Relaxed structures: P4/nmm LaOF(101) on P63/mmc YSF(0001)

1 cell of LaOF(101) on 2 of YSF(0001), with [010] along [1-210]; the film is strained by −0.8% and −1.5% in the plane and +1.3% along its normal. The learned potential PET-MAD placed the film on the substrate, for up to three pairs of terminations. DFT then relaxed up to 6 Å on each side of the interface, with the rest of the substrate held and the rest of the film rigid, and the same atoms of each slab alone.

The interface (24 F, 12 La, 12 O, 12 S and 12 Y atoms), relaxed in r2SCAN+rVV10:
72
Lattice="2.0133 3.4872 0 -6.04 3.4872 0 0 0 60.48" pbc="T T F"
F -0.243 0.143 7.723
F -4.237 2.468 7.651
Y -4.265 4.778 8.026
S -4.038 4.656 10.535
S 0.027 4.632 10.594
Y -1.958 3.451 11.968
Y 1.96 3.517 12.051
S -4.027 2.325 13.454
S 0 2.325 13.454
F 0 0 16.188
F -2.013 1.162 16.188
Y -4.027 2.325 16.188
Y 0 2.325 16.188
F -2.013 3.487 16.188
F -4.027 4.65 16.188
S -4.027 2.325 18.923
S 0 2.325 18.923
Y 0 0 20.365
Y -2.013 3.487 20.365
S -2.013 1.162 21.808
S -4.027 4.65 21.808
F 0 0 24.542
Y -2.013 1.162 24.542
F -4.027 2.325 24.542
F 0 2.325 24.542
F -2.013 3.487 24.542
Y -4.027 4.65 24.542
S -2.083 1.219 27.302
S -3.965 4.63 27.261
Y -0.022 0.03 28.614
Y -1.996 3.494 28.823
S 0.067 2.304 30.139
S -4.128 2.402 30.242
Y -4.175 4.758 32.089
F -5.928 3.445 32.548
F -2.45 3.764 32.79
O -4.443 4.914 34.24
F -2.281 1.343 34.587
La -0.226 0.156 35.1
La -2.442 3.759 35.245
O -4.41 2.573 35.992
F -0.285 2.516 36.088
F -0.356 0.234 37.673
O -2.363 3.717 37.667
La -4.255 2.485 38.398
La -0.492 2.637 38.663
O -2.385 1.405 39.386
F -4.39 4.89 39.389
F -4.416 2.578 41.049
O -0.38 2.575 41.053
La -2.264 1.344 41.788
La -4.555 4.976 42.02
O -0.398 0.258 42.754
F -2.404 3.743 42.757
F -2.429 1.431 44.417
O -4.434 4.915 44.421
La -0.278 0.197 45.156
La -2.568 3.829 45.389
O -4.451 2.598 46.122
F -0.417 2.596 46.126
F -0.442 0.284 47.785
O -2.447 3.768 47.789
La -4.337 2.53 48.526
La -0.577 2.683 48.76
O -2.458 1.449 49.503
F -4.478 4.94 49.52
F -4.507 2.63 51.1
O -0.455 2.616 51.131
La -2.344 1.38 51.889
La -4.656 5.045 52.113
O -0.466 0.295 52.817
F -2.52 3.808 52.796

The strained slab of P4/nmm LaOF(101) alone (12 F, 12 La and 12 O atoms), relaxed in r2SCAN+rVV10:
36
Lattice="2.0133 3.4872 0 -6.04 3.4872 0 0 0 32" pbc="T T F"
F -2.31 1.371 6.796
O -4.383 4.892 6.795
La -0.184 0.143 7.49
La -2.491 3.798 7.706
O -4.379 2.565 8.454
F -0.333 2.555 8.488
F -0.361 0.246 10.062
O -2.376 3.734 10.085
La -4.266 2.5 10.833
La -0.496 2.649 11.06
O -2.389 1.415 11.797
F -4.394 4.901 11.8
F -4.42 2.589 13.46
O -0.384 2.586 13.464
La -2.268 1.355 14.199
La -4.559 4.987 14.432
O -0.402 0.268 15.165
F -2.408 3.754 15.169
F -2.433 1.442 16.828
O -4.438 4.926 16.832
La -0.281 0.208 17.567
La -2.572 3.839 17.8
O -4.455 2.608 18.534
F -0.421 2.607 18.537
F -0.446 0.295 20.196
O -2.451 3.779 20.2
La -4.341 2.541 20.938
La -0.581 2.694 21.172
O -2.462 1.459 21.915
F -4.482 4.951 21.932
F -4.511 2.641 23.512
O -0.459 2.627 23.542
La -2.348 1.391 24.3
La -4.66 5.055 24.524
O -0.47 0.306 25.228
F -2.524 3.818 25.207
